Relaxed surfaces of ZrLu14Te18 (P1)

Miller indices refer to the conventional cell with roughly a = 7.3 Å, b = 9.4 Å, c = 14.6 Å, alpha = 75.1°, beta = 99.6°, gamma = 97.3°. A slab's termination, or an adsorbate's site, needn't be the most stable one. Unless it was free, the lattice is the bulk crystal's, which may come from another functional.

A (-132) slab (42 Lu, 54 Te and 3 Zr atoms), relaxed in RPBE with the first 33 atoms held:
99
Lattice="17.7295 0 0 -4.172 18.7265 0 0 0 22.0375" pbc="T T F"
Lu 11.293 10.331 10.67
Te -2.58 16.109 10.654
Lu 7.501 11.402 10.831
Te 6.774 0.503 10.946
Te 11.992 3.644 10.894
Lu 1.059 4.184 10.935
Te 7.878 4.69 10.885
Lu 14.599 5.22 10.932
Te 3.678 5.735 10.946
Lu 10.457 6.375 10.871
Te -0.542 6.824 10.947
Lu 6.341 7.296 10.949
Te 4.742 9.909 10.908
Te 0.452 10.904 10.941
Te 13.95 12.019 10.933
Lu 3.118 12.49 10.939
Lu 4.191 16.629 10.925
Te 10.805 17.052 10.918
Lu -0.067 17.695 10.926
Te 6.828 18.126 10.944
Lu 13.596 1.002 10.968
Te 2.523 1.524 11.048
Lu 9.408 2.026 10.974
Te 16.188 2.586 10.993
Te 13.142 7.886 10.968
Lu 2.102 8.341 10.967
Te 10.04 13.128 10.97
Lu -1.144 13.514 11.011
Te 5.818 14.026 10.954
Te 1.545 15.084 11.007
Lu 13.475 18.539 11.015
Te 8.85 8.819 11.358
Zr 12.659 14.773 11.384
Te 5.214 3.138 7.334
Te 15.638 9.368 7.33
Te 8.352 15.587 7.284
Te 11.478 10.386 7.519
Te 9.42 2.059 7.734
Te 1.082 4.188 7.709
Te 2.116 8.298 7.733
Te 7.297 11.389 7.747
Te 4.18 16.605 7.681
Te 0.049 17.73 7.732
Te 17.701 0.051 7.789
Te 13.586 0.976 7.789
Te 14.612 5.24 7.751
Te 10.359 6.393 7.767
Te 6.39 7.318 7.844
Te 3.126 12.529 7.764
Te -1.026 13.45 7.791
Te 12.477 14.511 7.861
Lu 7.861 4.681 8.034
Lu 6.829 0.532 8.086
Lu 16.152 2.628 8.103
Lu 3.756 5.804 8.085
Lu -0.522 6.8 8.09
Lu 12.979 7.81 8.101
Lu 0.581 10.886 8.086
Lu 14.055 11.974 8.058
Lu 9.88 12.892 8.112
Lu 5.804 13.984 8.087
Lu 1.542 15.088 8.113
Lu 10.989 17.109 8.058
Lu 6.766 18.2 8.079
Lu 2.621 1.54 8.193
Zr 8.985 9 8.466
Lu -2.73 16.053 13.597
Lu 6.694 0.484 13.813
Zr 2.571 1.694 13.779
Lu 12.038 3.599 13.789
Lu 7.763 4.664 13.768
Lu 3.581 5.596 13.81
Lu -0.476 6.736 13.816
Lu 12.987 7.838 13.833
Lu 4.742 9.859 13.8
Lu 0.528 10.918 13.802
Lu 14.075 12.054 13.788
Lu 9.963 13.054 13.83
Lu 5.727 14.097 13.817
Lu 11.13 17.116 13.763
Lu 6.777 18.186 13.802
Te 0.08 0.005 14.137
Te 13.573 0.974 14.118
Te 0.947 4.144 14.129
Te 14.575 5.272 14.113
Te 10.445 6.145 14.106
Te 11.506 10.468 14.077
Te 7.304 11.533 14.093
Te 3.166 12.436 14.122
Te -1.028 13.514 14.134
Te 4.158 16.673 14.149
Te -0.137 17.79 14.062
Te 9.373 2.066 14.206
Te 6.181 7.2 14.161
Te 2.122 8.314 14.22
Te 5.181 3.071 14.526
Te 12.524 14.549 14.518
Te -2.084 9.362 14.552
Te 8.378 15.629 14.571

A (-132) slab (42 Lu, 54 Te and 3 Zr atoms), relaxed in RPBE with the first 64 atoms held:
99
Lattice="17.7295 0 0 -4.172 18.7265 0 0 0 22.0375" pbc="T T F"
Te 8.352 15.587 6.034
Te 5.214 3.138 6.084
Te 15.638 9.368 6.08
Te 11.478 10.386 6.269
Te 4.18 16.605 6.431
Te 17.701 0.051 6.539
Te 13.586 0.976 6.539
Te 9.42 2.059 6.484
Te 1.082 4.188 6.459
Te 14.612 5.24 6.501
Te 10.359 6.393 6.517
Te 2.116 8.298 6.483
Te 7.297 11.389 6.497
Te 3.126 12.529 6.514
Te -1.026 13.45 6.541
Te 0.049 17.73 6.482
Te 6.39 7.318 6.594
Te 12.477 14.511 6.611
Lu 6.829 0.532 6.836
Lu 7.861 4.681 6.784
Lu 3.756 5.804 6.835
Lu -0.522 6.8 6.84
Lu 0.581 10.886 6.836
Lu 14.055 11.974 6.808
Lu 5.804 13.984 6.837
Lu 10.989 17.109 6.808
Lu 6.766 18.2 6.829
Lu 2.621 1.54 6.943
Lu 16.152 2.628 6.853
Lu 12.979 7.81 6.851
Lu 9.88 12.892 6.862
Lu 1.542 15.088 6.863
Zr 8.985 9 7.216
Lu 11.293 10.331 9.42
Te -2.58 16.109 9.404
Te 11.992 3.644 9.644
Te 7.878 4.69 9.635
Lu 10.457 6.375 9.621
Lu 7.501 11.402 9.581
Te 6.774 0.503 9.696
Lu 13.596 1.002 9.718
Lu 9.408 2.026 9.724
Te 16.188 2.586 9.743
Lu 1.059 4.184 9.685
Lu 14.599 5.22 9.682
Te 3.678 5.735 9.696
Te -0.542 6.824 9.697
Lu 6.341 7.296 9.699
Te 13.142 7.886 9.718
Lu 2.102 8.341 9.717
Te 4.742 9.909 9.658
Te 0.452 10.904 9.691
Te 13.95 12.019 9.683
Lu 3.118 12.49 9.689
Te 10.04 13.128 9.72
Te 5.818 14.026 9.704
Lu 4.191 16.629 9.675
Te 10.805 17.052 9.668
Lu -0.067 17.695 9.676
Te 6.828 18.126 9.694
Te 2.523 1.524 9.798
Lu -1.144 13.514 9.761
Te 1.545 15.084 9.757
Lu 13.475 18.539 9.765
Zr 12.638 14.726 10.117
Te 8.854 8.819 10.193
Lu -2.729 16.049 12.343
Zr 2.567 1.69 12.529
Lu 12.039 3.595 12.539
Lu 7.759 4.658 12.519
Lu 4.74 9.857 12.55
Lu 14.075 12.061 12.535
Lu 11.121 17.119 12.511
Lu 6.691 0.485 12.563
Lu 3.576 5.589 12.56
Lu -0.476 6.734 12.566
Lu 12.985 7.834 12.583
Lu 0.528 10.915 12.551
Lu 9.964 13.052 12.578
Lu 5.72 14.101 12.566
Lu 6.777 18.183 12.552
Te 11.516 10.47 12.839
Te 7.298 11.542 12.849
Te -0.138 17.789 12.815
Te 13.573 0.974 12.87
Te 0.944 4.139 12.877
Te 14.575 5.27 12.86
Te 10.446 6.135 12.862
Te 6.173 7.193 12.914
Te 3.163 12.434 12.869
Te -1.025 13.516 12.882
Te 4.155 16.673 12.897
Te -4.093 18.724 12.883
Te 9.373 2.062 12.952
Te 2.121 8.311 12.966
Te 5.179 3.068 13.283
Te -2.085 9.361 13.298
Te 12.521 14.553 13.256
Te 8.377 15.627 13.317

A (-132) slab (42 Lu, 54 Te and 3 Zr atoms), relaxed in RPBE with the first 35 atoms held:
99
Lattice="17.7295 0 0 -4.172 18.7265 0 0 0 22.0375" pbc="T T F"
Te -2.084 9.362 6.235
Te 8.378 15.629 6.217
Te 5.181 3.071 6.262
Te 12.524 14.549 6.27
Te 9.373 2.066 6.582
Te 6.181 7.2 6.627
Te 2.122 8.314 6.568
Te 4.158 16.673 6.639
Te 0.08 0.005 6.65
Te 13.573 0.974 6.669
Te 0.947 4.144 6.659
Te 14.575 5.272 6.675
Te 10.445 6.145 6.681
Te 11.506 10.468 6.711
Te 7.304 11.533 6.695
Te 3.166 12.436 6.665
Te -1.028 13.514 6.653
Te -0.137 17.79 6.725
Lu 6.694 0.484 6.975
Zr 2.571 1.694 7.009
Lu 12.038 3.599 6.998
Lu 7.763 4.664 7.019
Lu 3.581 5.596 6.978
Lu -0.476 6.736 6.971
Lu 12.987 7.838 6.954
Lu 4.742 9.859 6.988
Lu 0.528 10.918 6.985
Lu 14.075 12.054 7
Lu 9.963 13.054 6.958
Lu 5.727 14.097 6.97
Lu 11.13 17.116 7.024
Lu 6.777 18.186 6.985
Lu -2.73 16.053 7.191
Te 8.85 8.819 9.429
Zr 12.659 14.773 9.404
Te 16.157 2.625 9.442
Te 1.568 15.137 9.45
Lu 0.115 0.064 9.736
Te 6.696 0.707 9.818
Lu 13.56 1.07 9.801
Te 2.751 1.742 9.794
Lu 0.99 4.211 9.771
Lu 14.614 5.246 9.847
Te 3.733 5.644 9.842
Te -0.561 6.916 9.817
Te 13.166 7.952 9.82
Lu 2.144 8.303 9.817
Te 0.425 10.858 9.827
Te 13.988 12.04 9.847
Lu 3.081 12.509 9.826
Te 9.998 13.241 9.807
Lu -1.04 13.574 9.792
Te 5.787 14.092 9.832
Lu -0.057 17.737 9.818
Te 6.893 18.016 9.839
Lu 9.468 1.939 9.851
Te 7.851 4.611 9.866
Lu 10.454 6.386 9.923
Lu 6.35 7.308 9.879
Lu 4.116 16.769 9.87
Te 10.958 17.174 9.864
Te 11.985 3.677 9.999
Te 4.736 9.916 9.981
Lu 11.28 10.4 10.021
Lu 7.47 11.409 9.96
Te -2.593 16.166 10.185
Zr 8.963 9.022 12.313
Lu 16.162 2.694 12.404
Lu 1.544 15.155 12.414
Lu 2.632 1.574 12.62
Lu 6.84 0.53 12.664
Lu 7.869 4.709 12.723
Lu 3.762 5.822 12.699
Lu -0.529 6.811 12.666
Lu 12.997 7.823 12.678
Lu 0.594 10.923 12.677
Lu 14.077 12.016 12.712
Lu 9.875 12.931 12.657
Lu 5.809 14.013 12.692
Lu 11.009 17.147 12.721
Lu 6.754 18.25 12.685
Te 17.691 0.142 12.947
Te 13.609 1.014 12.946
Te 12.477 14.538 12.937
Te 1.07 4.217 13.006
Te 14.614 5.251 13.018
Te 10.36 6.431 13.02
Te 6.394 7.338 12.963
Te 2.108 8.312 13.048
Te 7.3 11.424 13.048
Te 3.104 12.606 12.972
Te -0.998 13.494 12.96
Te 0.053 17.749 13.013
Te 9.415 2.086 13.071
Te 4.175 16.623 13.077
Te 11.483 10.417 13.185
Te -2.086 9.4 13.449
Te 5.228 3.165 13.482
Te 8.356 15.63 13.484

A (-132) slab with H added as an adsorbate (1 H, 42 Lu, 54 Te and 3 Zr atoms), relaxed in RPBE with the first 64 atoms held:
100
Lattice="17.7295 0 0 -4.172 18.7265 0 0 0 22.0375" pbc="T T F"
Te 8.352 15.587 6.034
Te 5.214 3.138 6.084
Te 15.638 9.368 6.08
Te 11.478 10.386 6.269
Te 4.18 16.605 6.431
Te 17.701 0.051 6.539
Te 13.586 0.976 6.539
Te 9.42 2.059 6.484
Te 1.082 4.188 6.459
Te 14.612 5.24 6.501
Te 10.359 6.393 6.517
Te 2.116 8.298 6.483
Te 7.297 11.389 6.497
Te 3.126 12.529 6.514
Te -1.026 13.45 6.541
Te 0.049 17.73 6.482
Te 6.39 7.318 6.594
Te 12.477 14.511 6.611
Lu 6.829 0.532 6.836
Lu 7.861 4.681 6.784
Lu 3.756 5.804 6.835
Lu -0.522 6.8 6.84
Lu 0.581 10.886 6.836
Lu 14.055 11.974 6.808
Lu 5.804 13.984 6.837
Lu 10.989 17.109 6.808
Lu 6.766 18.2 6.829
Lu 2.621 1.54 6.943
Lu 16.152 2.628 6.853
Lu 12.979 7.81 6.851
Lu 9.88 12.892 6.862
Lu 1.542 15.088 6.863
Zr 8.985 9 7.216
Lu 11.293 10.331 9.42
Te -2.58 16.109 9.404
Te 11.992 3.644 9.644
Te 7.878 4.69 9.635
Lu 10.457 6.375 9.621
Lu 7.501 11.402 9.581
Te 6.774 0.503 9.696
Lu 13.596 1.002 9.718
Lu 9.408 2.026 9.724
Te 16.188 2.586 9.743
Lu 1.059 4.184 9.685
Lu 14.599 5.22 9.682
Te 3.678 5.735 9.696
Te -0.542 6.824 9.697
Lu 6.341 7.296 9.699
Te 13.142 7.886 9.718
Lu 2.102 8.341 9.717
Te 4.742 9.909 9.658
Te 0.452 10.904 9.691
Te 13.95 12.019 9.683
Lu 3.118 12.49 9.689
Te 10.04 13.128 9.72
Te 5.818 14.026 9.704
Lu 4.191 16.629 9.675
Te 10.805 17.052 9.668
Lu -0.067 17.695 9.676
Te 6.828 18.126 9.694
Te 2.523 1.524 9.798
Lu -1.144 13.514 9.761
Te 1.545 15.084 9.757
Lu 13.475 18.539 9.765
Zr 12.651 14.759 9.968
Te 8.858 8.82 10.188
H 17.137 0.46 11.715
Zr 1.295 0.894 12.409
Lu -2.752 16.186 12.364
Lu 12.07 3.612 12.539
Lu 7.89 4.725 12.541
Lu 4.69 9.869 12.544
Lu 14.048 12.108 12.537
Lu 11.723 17.574 12.512
Lu 6.654 0.601 12.581
Lu 3.7 5.588 12.588
Lu -0.494 6.675 12.557
Lu 13.041 7.877 12.587
Lu 0.501 10.902 12.551
Lu 9.815 13.043 12.589
Lu 5.632 14.095 12.581
Lu 6.783 18.08 12.57
Te -0.292 18.001 12.74
Te 1.072 4.045 12.836
Te 11.503 10.499 12.832
Te 7.225 11.505 12.832
Te 13.569 0.943 12.858
Te 9.437 2.042 12.923
Te 14.596 5.261 12.87
Te 10.529 6.189 12.875
Te 6.222 7.257 12.882
Te 3.093 12.428 12.878
Te -1.059 13.546 12.854
Te 4.067 16.723 12.871
Te 2.102 8.257 12.958
Te 12.384 14.59 13.056
Te -2.07 9.364 13.311
Te 8.174 15.522 13.413
Te 5.486 3.254 13.496
Te -3.937 18.049 14.568

A (-132) slab with H added as an adsorbate (1 H, 42 Lu, 54 Te and 3 Zr atoms), relaxed in RPBE with the first 64 atoms held:
100
Lattice="17.7295 0 0 -4.172 18.7265 0 0 0 22.0375" pbc="T T F"
Te 8.352 15.587 6.034
Te 5.214 3.138 6.084
Te 15.638 9.368 6.08
Te 11.478 10.386 6.269
Te 4.18 16.605 6.431
Te 17.701 0.051 6.539
Te 13.586 0.976 6.539
Te 9.42 2.059 6.484
Te 1.082 4.188 6.459
Te 14.612 5.24 6.501
Te 10.359 6.393 6.517
Te 2.116 8.298 6.483
Te 7.297 11.389 6.497
Te 3.126 12.529 6.514
Te -1.026 13.45 6.541
Te 0.049 17.73 6.482
Te 6.39 7.318 6.594
Te 12.477 14.511 6.611
Lu 6.829 0.532 6.836
Lu 7.861 4.681 6.784
Lu 3.756 5.804 6.835
Lu -0.522 6.8 6.84
Lu 0.581 10.886 6.836
Lu 14.055 11.974 6.808
Lu 5.804 13.984 6.837
Lu 10.989 17.109 6.808
Lu 6.766 18.2 6.829
Lu 2.621 1.54 6.943
Lu 16.152 2.628 6.853
Lu 12.979 7.81 6.851
Lu 9.88 12.892 6.862
Lu 1.542 15.088 6.863
Zr 8.985 9 7.216
Lu 11.293 10.331 9.42
Te -2.58 16.109 9.404
Te 11.992 3.644 9.644
Te 7.878 4.69 9.635
Lu 10.457 6.375 9.621
Lu 7.501 11.402 9.581
Te 6.774 0.503 9.696
Lu 13.596 1.002 9.718
Lu 9.408 2.026 9.724
Te 16.188 2.586 9.743
Lu 1.059 4.184 9.685
Lu 14.599 5.22 9.682
Te 3.678 5.735 9.696
Te -0.542 6.824 9.697
Lu 6.341 7.296 9.699
Te 13.142 7.886 9.718
Lu 2.102 8.341 9.717
Te 4.742 9.909 9.658
Te 0.452 10.904 9.691
Te 13.95 12.019 9.683
Lu 3.118 12.49 9.689
Te 10.04 13.128 9.72
Te 5.818 14.026 9.704
Lu 4.191 16.629 9.675
Te 10.805 17.052 9.668
Lu -0.067 17.695 9.676
Te 6.828 18.126 9.694
Te 2.523 1.524 9.798
Lu -1.144 13.514 9.761
Te 1.545 15.084 9.757
Lu 13.475 18.539 9.765
Zr 12.632 14.753 10.083
Te 8.856 8.818 10.192
H 0.252 4.093 11.495
Lu -2.752 16.118 12.342
Lu 12.072 3.601 12.538
Lu 7.823 4.692 12.516
Lu 11.089 17.156 12.511
Lu 6.739 0.448 12.558
Zr 2.436 1.953 12.587
Lu 3.539 5.496 12.615
Lu -0.003 5.727 12.556
Lu 13.079 7.94 12.602
Lu 4.68 9.814 12.555
Lu 0.416 10.946 12.57
Lu 14.058 12.098 12.562
Lu 9.922 13.058 12.579
Lu 5.695 14.052 12.565
Lu 6.763 18.174 12.552
Te 14.649 5.304 12.827
Te 11.475 10.499 12.795
Te 7.271 11.504 12.845
Te -0.226 17.98 12.789
Te 0.038 0.082 12.861
Te 13.562 0.981 12.876
Te 10.53 6.167 12.863
Te 6.128 7.164 12.888
Te 1.987 8.272 12.889
Te 3.123 12.397 12.873
Te -1.043 13.611 12.861
Te 4.15 16.637 12.904
Te 9.399 2.072 12.951
Te 5.299 3.037 13.12
Te 12.485 14.601 13.226
Te 8.347 15.628 13.314
Te 15.53 9.589 13.4
Te 1.574 4.107 14.466

A (-132) slab with H added as an adsorbate (1 H, 42 Lu, 54 Te and 3 Zr atoms), relaxed in RPBE with the first 35 atoms held:
100
Lattice="17.7295 0 0 -4.172 18.7265 0 0 0 22.0375" pbc="T T F"
Te -2.084 9.362 6.235
Te 8.378 15.629 6.217
Te 5.181 3.071 6.262
Te 12.524 14.549 6.27
Te 9.373 2.066 6.582
Te 6.181 7.2 6.627
Te 2.122 8.314 6.568
Te 4.158 16.673 6.639
Te 0.08 0.005 6.65
Te 13.573 0.974 6.669
Te 0.947 4.144 6.659
Te 14.575 5.272 6.675
Te 10.445 6.145 6.681
Te 11.506 10.468 6.711
Te 7.304 11.533 6.695
Te 3.166 12.436 6.665
Te -1.028 13.514 6.653
Te -0.137 17.79 6.725
Lu 6.694 0.484 6.975
Zr 2.571 1.694 7.009
Lu 12.038 3.599 6.998
Lu 7.763 4.664 7.019
Lu 3.581 5.596 6.978
Lu -0.476 6.736 6.971
Lu 12.987 7.838 6.954
Lu 4.742 9.859 6.988
Lu 0.528 10.918 6.985
Lu 14.075 12.054 7
Lu 9.963 13.054 6.958
Lu 5.727 14.097 6.97
Lu 11.13 17.116 7.024
Lu 6.777 18.186 6.985
Lu -2.73 16.053 7.191
Te 8.85 8.819 9.429
Zr 12.659 14.773 9.404
Te 16.167 2.628 9.436
Te 1.554 15.134 9.44
Lu 0.128 0.07 9.732
Te 6.709 0.665 9.829
Lu 13.584 1.061 9.79
Te 2.767 1.749 9.791
Lu 9.437 2.032 9.799
Lu 1.002 4.206 9.772
Lu 14.619 5.243 9.84
Te 3.731 5.657 9.843
Te -0.553 6.908 9.818
Te 13.151 7.932 9.822
Lu 2.146 8.313 9.819
Te 0.416 10.853 9.827
Te 13.987 12.031 9.843
Lu 3.072 12.51 9.819
Te 10.002 13.224 9.803
Lu -1.043 13.56 9.797
Te 5.802 14.086 9.835
Lu 4.122 16.719 9.812
Lu -0.083 17.736 9.806
Te 7.795 4.63 9.865
Lu 10.429 6.365 9.913
Lu 6.349 7.327 9.887
Te 10.961 17.169 9.865
Te 6.834 18.118 9.926
Te 11.998 3.676 10.003
Te 4.728 9.926 9.98
Lu 11.284 10.384 10.01
Lu 7.462 11.405 9.954
Te -2.599 16.157 10.183
Zr 8.945 8.99 12.312
Lu 16.208 2.699 12.399
Lu 1.51 15.122 12.404
Lu 2.621 1.578 12.615
Lu 6.792 0.565 12.692
Lu 7.857 4.771 12.717
Lu 3.765 5.842 12.7
Lu -0.526 6.81 12.667
Lu 13.02 7.802 12.682
Lu 0.593 10.931 12.675
Lu 14.078 11.993 12.709
Lu 9.889 12.912 12.655
Lu 5.822 14.009 12.698
Lu 11.021 17.126 12.723
Te -0.021 0.128 12.941
Te 13.68 1.037 12.922
Te 12.499 14.522 12.896
Te 9.358 2.118 12.984
Te 1.09 4.23 13.01
Te 14.63 5.235 13.016
Te 10.375 6.419 13.014
Te 6.37 7.379 12.979
Te 2.104 8.325 13.044
Te 7.306 11.407 13.041
Te 3.108 12.608 12.963
Te -1.016 13.486 12.97
Te 4.14 16.625 12.993
Te 0.038 17.737 13.003
Lu 6.827 18.263 13.117
Te 11.482 10.383 13.174
Te 8.42 15.535 13.423
Te 5.217 3.185 13.481
Te -2.081 9.39 13.451
H 6.668 18.244 15.041

A (-132) slab (42 Lu, 54 Te and 3 Zr atoms), relaxed in RPBE with the first 64 atoms held:
99
Lattice="17.7295 0 0 -4.172 18.7265 0 0 0 22.0375" pbc="T T F"
Te 8.352 15.587 6.034
Te 5.214 3.138 6.084
Te 15.638 9.368 6.08
Te 11.478 10.386 6.269
Te 4.18 16.605 6.431
Te 17.701 0.051 6.539
Te 13.586 0.976 6.539
Te 9.42 2.059 6.484
Te 1.082 4.188 6.459
Te 14.612 5.24 6.501
Te 10.359 6.393 6.517
Te 2.116 8.298 6.483
Te 7.297 11.389 6.497
Te 3.126 12.529 6.514
Te -1.026 13.45 6.541
Te 0.049 17.73 6.482
Te 6.39 7.318 6.594
Te 12.477 14.511 6.611
Lu 6.829 0.532 6.836
Lu 7.861 4.681 6.784
Lu 3.756 5.804 6.835
Lu -0.522 6.8 6.84
Lu 0.581 10.886 6.836
Lu 14.055 11.974 6.808
Lu 5.804 13.984 6.837
Lu 10.989 17.109 6.808
Lu 6.766 18.2 6.829
Lu 2.621 1.54 6.943
Lu 16.152 2.628 6.853
Lu 12.979 7.81 6.851
Lu 9.88 12.892 6.862
Lu 1.542 15.088 6.863
Zr 8.985 9 7.216
Lu 11.293 10.331 9.42
Te -2.58 16.109 9.404
Te 11.992 3.644 9.644
Te 7.878 4.69 9.635
Lu 10.457 6.375 9.621
Lu 7.501 11.402 9.581
Te 6.774 0.503 9.696
Lu 13.596 1.002 9.718
Lu 9.408 2.026 9.724
Te 16.188 2.586 9.743
Lu 1.059 4.184 9.685
Lu 14.599 5.22 9.682
Te 3.678 5.735 9.696
Te -0.542 6.824 9.697
Lu 6.341 7.296 9.699
Te 13.142 7.886 9.718
Lu 2.102 8.341 9.717
Te 4.742 9.909 9.658
Te 0.452 10.904 9.691
Te 13.95 12.019 9.683
Lu 3.118 12.49 9.689
Te 10.04 13.128 9.72
Te 5.818 14.026 9.704
Lu 4.191 16.629 9.675
Te 10.805 17.052 9.668
Lu -0.067 17.695 9.676
Te 6.828 18.126 9.694
Te 2.523 1.524 9.798
Lu -1.144 13.514 9.761
Te 1.545 15.084 9.757
Lu 13.475 18.539 9.765
Zr 12.652 14.76 9.943
Te 8.859 8.821 10.188
Lu -2.806 16.278 12.348
Zr 1.394 0.934 12.44
Lu 12.059 3.627 12.539
Lu 7.881 4.732 12.542
Lu 4.684 9.871 12.545
Lu 14.032 12.151 12.535
Lu 11.695 17.631 12.498
Lu 6.675 0.611 12.583
Lu 3.701 5.601 12.587
Lu -0.498 6.683 12.56
Lu 13.033 7.892 12.589
Lu 0.477 10.927 12.553
Lu 9.808 13.059 12.591
Lu 5.624 14.095 12.581
Lu 6.77 18.083 12.57
Te -0.272 18.015 12.749
Te 1.082 4.056 12.835
Te 11.5 10.519 12.838
Te 7.222 11.508 12.828
Te 13.54 0.968 12.868
Te 9.431 2.054 12.924
Te 14.59 5.274 12.868
Te 10.521 6.202 12.878
Te 6.221 7.266 12.886
Te 3.084 12.43 12.881
Te -1.082 13.582 12.852
Te 4.059 16.72 12.874
Te 2.09 8.272 12.957
Te 12.369 14.642 13.033
Te -2.078 9.373 13.302
Te 8.156 15.525 13.425
Te 5.48 3.258 13.494
Te -4.016 18.245 14.563

A (21-2) slab (42 Lu, 54 Te and 3 Zr atoms), relaxed in RPBE with the first 33 atoms held:
99
Lattice="15.4756 0 0 -1.1837 21.4187 0 0 0 21.7368" pbc="T T F"
Te 4.724 7.126 10.666
Lu 2.828 16.127 10.681
Lu -0.53 18.198 10.659
Lu 8.917 1.799 10.842
Te 11.878 2.46 10.831
Lu 14.902 2.982 10.796
Te 2.35 3.69 10.757
Te 14.377 5.978 10.766
Te 10.706 8.298 10.848
Te 1.076 9.939 10.823
Te 13.063 11.916 10.835
Te 9.523 14.296 10.779
Lu 12.51 14.965 10.757
Te 8.224 20.227 10.85
Lu 11.229 20.859 10.839
Lu 2.921 0.611 10.927
Te 5.932 1.171 10.903
Lu 5.347 4.175 10.874
Te 8.372 4.791 10.863
Lu 7.66 7.764 10.861
Lu 13.781 8.889 10.941
Te 7.063 10.724 10.909
Lu 10.078 11.297 10.857
Te 3.549 13.108 10.879
Lu 6.531 13.724 10.872
Te 0.011 15.195 10.864
Te 5.9 16.719 10.861
Lu 8.929 17.262 10.856
Te 14.259 21.373 10.901
Lu 4.031 9.993 10.998
Te 11.898 17.892 10.982
Te 2.395 19.088 11.026
Zr 1.78 7.013 11.078
Te 11.307 5.373 7.178
Te 0.556 12.604 7.171
Te 5.284 19.631 7.226
Te 2.937 16.121 7.499
Te 8.935 1.843 7.553
Te 14.869 3.05 7.607
Te 13.71 9.028 7.607
Te 12.604 14.97 7.619
Te -0.609 18.485 7.571
Te 5.404 4.112 7.676
Te 7.762 7.774 7.667
Te 4.158 10.222 7.735
Te 10.157 11.284 7.669
Te 6.437 13.72 7.688
Te 8.891 17.328 7.694
Te 11.222 20.848 7.685
Te 3.012 0.627 7.754
Te 1.752 6.626 7.783
Lu 2.382 3.634 7.89
Lu 14.266 6.029 7.92
Lu 5.982 1.156 8.031
Lu 11.894 2.422 7.957
Lu 8.363 4.801 7.987
Lu 10.72 8.321 7.981
Lu 1.228 9.58 8.013
Lu 7.157 10.755 8.004
Lu 13.151 12.045 7.963
Lu 3.442 13.165 8.007
Lu 5.906 16.711 7.981
Lu 8.262 20.277 7.99
Zr 0.035 15.64 8.143
Lu 11.958 17.864 8.061
Lu 2.291 19.009 8.152
Lu 14.303 5.983 13.632
Lu 4.578 7.19 13.574
Lu 1.188 9.417 13.62
Lu 11.788 2.438 13.695
Lu 8.326 4.771 13.726
Lu 10.632 8.343 13.718
Lu 13.117 11.912 13.704
Lu 9.445 14.296 13.688
Lu -0.072 15.493 13.685
Lu 5.798 16.784 13.732
Lu 8.222 20.23 13.73
Lu 5.799 1.124 13.779
Lu 3.457 13.104 13.763
Zr 2.361 19.053 13.753
Lu 14.266 21.352 13.788
Te 14.763 2.97 13.963
Te 5.37 4.187 14.002
Te 7.666 7.702 14.018
Te 10.139 11.325 14.032
Te 6.44 13.807 14.045
Te 12.437 14.843 13.987
Te 8.806 17.265 14.031
Te -0.558 18.435 14.001
Te 11.195 20.913 14.026
Te 2.887 0.555 14.126
Te 8.812 1.776 14.148
Te 1.729 6.512 14.124
Te 4.097 10.156 14.118
Te 2.871 16.078 14.076
Te 13.634 8.913 14.161
Te 11.302 5.413 14.486
Te 0.548 12.498 14.575
Te 5.262 19.675 14.561

A (21-2) slab with H added as an adsorbate (1 H, 42 Lu, 54 Te and 3 Zr atoms), relaxed in RPBE with the first 66 atoms held:
100
Lattice="15.4756 0 0 -1.1837 21.4187 0 0 0 21.7368" pbc="T T F"
Te 0.548 12.498 5.912
Te 5.262 19.675 5.926
Te 11.302 5.413 6.001
Te 8.812 1.776 6.338
Te 13.634 8.913 6.325
Te 2.887 0.555 6.361
Te 1.729 6.512 6.363
Te 4.097 10.156 6.369
Te 6.44 13.807 6.442
Te 2.871 16.078 6.411
Te 14.763 2.97 6.523
Te 5.37 4.187 6.485
Te 7.666 7.702 6.469
Te 10.139 11.325 6.455
Te 12.437 14.843 6.5
Te 8.806 17.265 6.456
Te -0.558 18.435 6.486
Te 11.195 20.913 6.46
Lu 5.799 1.124 6.708
Lu 3.457 13.104 6.723
Zr 2.361 19.053 6.733
Lu 14.266 21.352 6.699
Lu 11.788 2.438 6.792
Lu 8.326 4.771 6.761
Lu 10.632 8.343 6.769
Lu 13.117 11.912 6.783
Lu 9.445 14.296 6.799
Lu -0.072 15.493 6.802
Lu 5.798 16.784 6.755
Lu 8.222 20.23 6.757
Lu 14.303 5.983 6.855
Lu 4.578 7.19 6.913
Lu 1.188 9.417 6.866
Zr 1.78 7.013 9.409
Lu 13.781 8.889 9.546
Lu 4.031 9.993 9.488
Te 11.898 17.892 9.505
Te 2.395 19.088 9.461
Lu 2.921 0.611 9.56
Te 5.932 1.171 9.583
Lu 8.917 1.799 9.644
Lu 5.347 4.175 9.613
Te 8.372 4.791 9.624
Lu 7.66 7.764 9.626
Te 10.706 8.298 9.638
Te 7.063 10.724 9.578
Lu 10.078 11.297 9.63
Te 3.549 13.108 9.608
Lu 6.531 13.724 9.615
Te 0.011 15.195 9.623
Te 5.9 16.719 9.626
Lu 8.929 17.262 9.63
Te 8.224 20.227 9.637
Lu 11.229 20.859 9.648
Te 14.259 21.373 9.586
Te 11.878 2.46 9.656
Lu 14.902 2.982 9.691
Te 2.35 3.69 9.73
Te 14.377 5.978 9.721
Te 1.076 9.939 9.663
Te 13.063 11.916 9.652
Te 9.523 14.296 9.708
Lu 12.51 14.965 9.73
Te 4.724 7.126 9.821
Lu 2.828 16.127 9.806
Lu -0.53 18.198 9.828
H 2.017 6.773 11.306
Lu 1.525 8.433 12.305
Zr -0.033 15.703 12.344
Lu 2.255 19.057 12.333
Lu 11.954 17.862 12.423
Lu 5.943 1.171 12.454
Lu 11.825 2.39 12.52
Lu 8.323 4.787 12.499
Lu 10.807 8.322 12.503
Lu 7.121 10.715 12.485
Lu 13.197 12.065 12.54
Lu 3.298 13.162 12.492
Lu 5.888 16.699 12.504
Lu 8.229 20.275 12.498
Te 2.978 0.681 12.738
Lu 2.29 3.716 12.673
Lu 14.21 5.884 12.661
Te 4.047 10.2 12.72
Te 14.803 2.893 12.781
Te 5.356 4.135 12.799
Te 7.811 7.771 12.818
Te 13.869 9.005 12.784
Te 10.173 11.26 12.809
Te 6.342 13.675 12.801
Te 12.537 14.98 12.843
Te 8.868 17.325 12.79
Te 11.184 20.833 12.804
Te -0.643 18.554 12.92
Te 8.882 1.833 12.952
Te 2.908 16.158 12.96
Te 5.251 19.63 13.237
Te 11.271 5.355 13.32
Te 0.452 12.938 13.463
Te 1.285 6.15 14.258
